Relaxed structures: P63/mmc BN(0001) on P-3m1 La2O3(0001)

7 cells of BN(0001) on 3 of La2O3(0001), with [1-540] along [1-100]; the film is strained by +2.7% and +2.7% in the plane and +0.4% along its normal. The learned potential PET-MAD placed the film on the substrate, for up to three pairs of terminations. DFT then relaxed up to 6 Å on each side of the interface, with the rest of the substrate held and the rest of the film rigid, and the same atoms of each slab alone.

The interface (42 B, 18 La, 42 N and 27 O atoms), relaxed in r2SCAN+rVV10:
129
Lattice="0 6.7967 0 -5.8861 -3.3984 0 0 0 50.4" pbc="T T F"
O -3.925 2.262 7.359
O -0.001 2.262 7.359
O -1.963 5.66 7.359
La -1.965 1.127 7.987
La -3.927 4.525 7.987
La -0.003 4.525 7.987
O -5.883 -3.392 9.522
O -3.922 0.007 9.522
O -1.959 3.405 9.522
La -1.965 -1.135 11.016
La -3.927 2.263 11.016
La -0.003 2.263 11.016
O -3.922 -2.265 11.689
O -5.884 1.134 11.689
O -1.96 1.134 11.689
O -1.962 -1.133 13.455
O -3.924 2.266 13.455
O 0 2.266 13.455
La -3.924 -2.266 14.113
La -1.962 1.133 14.113
La 0 4.531 14.113
O -3.924 0 15.604
O 0 0 15.604
O -1.962 3.398 15.604
La -1.962 -1.133 17.095
La -3.924 2.266 17.095
La 0 2.266 17.095
O -3.924 -2.266 17.753
O -1.962 1.133 17.753
O 0 4.531 17.753
O -1.912 -1.08 19.56
O -3.904 2.197 19.56
O -0.07 2.283 19.56
La -3.924 -2.265 20.192
La -1.962 1.133 20.248
La 0 4.531 20.217
O -4.039 -0.258 21.726
O -5.604 3.429 21.728
O -2.127 3.628 21.727
La -5.845 -1.123 23.197
O -1.962 1.134 23.196
La -3.952 2.299 23.198
La -1.974 5.626 23.196
O -5.885 1.134 23.578
O -3.922 -2.263 24.203
B -3.921 -2.262 25.721
N -5.075 -1.266 26.155
N -4.205 3.037 26.155
N -2.481 5.038 26.154
B -2.229 -0.326 26.288
B -4.779 0.161 26.32
N -0.828 0.169 26.278
N -3.361 0.642 26.278
B -0.556 1.634 26.288
B -3.089 2.103 26.288
B -5.589 2.58 26.321
N -1.685 2.6 26.278
B -1.393 4.068 26.32
N -5.882 1.137 26.45
N -3.921 -2.258 29.571
B -5.04 -1.288 29.568
N -2.239 -0.317 29.564
N -4.761 0.169 29.57
B -0.837 0.169 29.568
B -3.36 0.654 29.569
B -5.883 1.14 29.567
N -0.557 1.626 29.564
N -3.08 2.111 29.564
N -5.602 2.597 29.57
B -1.678 2.597 29.568
B -4.201 3.084 29.567
N -1.399 4.053 29.57
B -2.521 5.023 29.568
B -3.925 -2.258 32.83
N -5.046 -1.287 32.83
B -2.243 -0.316 32.83
B -4.766 0.17 32.83
N -0.842 0.17 32.83
N -3.364 0.655 32.83
B -0.561 1.626 32.83
B -3.084 2.112 32.83
B -5.607 2.597 32.83
N -1.683 2.597 32.83
N -4.205 3.082 32.83
B -1.402 4.053 32.83
N -0.001 4.539 32.83
N -2.523 5.024 32.83
N -3.925 -2.258 36.08
B -5.046 -1.287 36.08
N -2.243 -0.316 36.08
N -4.766 0.17 36.08
B -0.842 0.17 36.08
B -3.364 0.655 36.08
N -0.561 1.626 36.08
N -3.084 2.112 36.08
N -5.607 2.597 36.08
B -1.683 2.597 36.08
B -4.205 3.082 36.08
N -1.402 4.053 36.08
B -0.001 4.539 36.08
B -2.523 5.024 36.08
B -3.925 -2.26 39.479
N -5.046 -1.29 39.478
B -2.243 -0.318 39.479
B -4.766 0.167 39.479
N -0.842 0.167 39.478
N -3.364 0.652 39.478
B -0.562 1.623 39.479
B -3.084 2.109 39.479
B -5.607 2.594 39.479
N -1.683 2.594 39.478
N -4.205 3.08 39.478
B -1.403 4.051 39.479
N -0.001 4.536 39.478
N -2.523 5.022 39.478
B -5.03 -1.29 42.856
N -2.228 -0.319 42.857
N -4.75 0.166 42.857
B -0.826 0.166 42.856
B -3.349 0.652 42.856
B -5.871 1.137 42.856
N -0.546 1.622 42.857
N -3.069 2.108 42.857
N -5.591 2.593 42.857
B -1.667 2.593 42.856
B -4.189 3.079 42.856
N -1.387 4.05 42.857
N -3.91 4.535 42.857
B -2.508 5.021 42.856

The strained slab of P63/mmc BN(0001) alone (42 B and 42 N atoms), relaxed in r2SCAN+rVV10:
84
Lattice="0 6.7967 0 -5.8861 -3.3984 0 0 0 30.24" pbc="T T F"
B -3.917 -2.255 6.72
N -5.039 -1.284 6.718
B -2.236 -0.313 6.719
B -4.758 0.172 6.72
N -0.835 0.173 6.717
N -3.357 0.658 6.718
N -5.88 1.144 6.718
B -0.554 1.629 6.72
B -3.077 2.114 6.72
B -5.599 2.6 6.72
N -1.675 2.6 6.717
N -4.198 3.085 6.718
B -1.395 4.056 6.719
N -2.516 5.027 6.718
N -3.923 -2.258 10.096
B -5.044 -1.287 10.095
N -2.241 -0.317 10.096
N -4.763 0.169 10.096
B -0.839 0.168 10.095
B -3.361 0.654 10.095
B -5.884 1.139 10.095
N -0.559 1.625 10.096
N -3.082 2.111 10.096
N -5.604 2.596 10.096
B -1.68 2.596 10.095
B -4.203 3.082 10.095
N -1.399 4.052 10.096
B -2.521 5.023 10.095
B -3.933 -2.25 13.496
N -5.054 -1.279 13.496
B -2.251 -0.308 13.496
B -4.774 0.177 13.496
N -0.85 0.177 13.496
N -3.372 0.663 13.496
B -0.569 1.634 13.496
B -3.092 2.119 13.496
B -5.614 2.605 13.496
N -1.69 2.605 13.496
N -4.213 3.09 13.496
B -1.41 4.061 13.496
N -0.009 4.547 13.496
N -2.531 5.032 13.496
N -3.933 -2.25 16.745
B -5.054 -1.279 16.745
N -2.251 -0.308 16.745
N -4.774 0.177 16.745
B -0.85 0.177 16.745
B -3.372 0.663 16.745
N -0.569 1.634 16.745
N -3.092 2.119 16.745
N -5.614 2.605 16.745
B -1.69 2.605 16.745
B -4.213 3.09 16.745
N -1.41 4.061 16.745
B -0.009 4.547 16.745
B -2.531 5.032 16.745
B -3.933 -2.253 20.145
N -5.054 -1.282 20.144
B -2.251 -0.311 20.145
B -4.774 0.175 20.145
N -0.85 0.174 20.144
N -3.372 0.66 20.144
B -0.57 1.631 20.145
B -3.092 2.116 20.145
B -5.615 2.602 20.145
N -1.69 2.602 20.144
N -4.213 3.087 20.144
B -1.41 4.058 20.145
N -0.009 4.544 20.144
N -2.531 5.029 20.144
N -3.917 -2.254 23.523
B -5.038 -1.283 23.521
N -2.236 -0.312 23.523
N -4.758 0.174 23.523
B -0.834 0.174 23.521
B -3.357 0.659 23.521
B -5.879 1.145 23.521
N -0.554 1.63 23.523
N -3.077 2.116 23.523
N -5.599 2.601 23.523
B -1.675 2.601 23.521
B -4.197 3.087 23.521
N -1.395 4.058 23.523
B -2.516 5.028 23.521
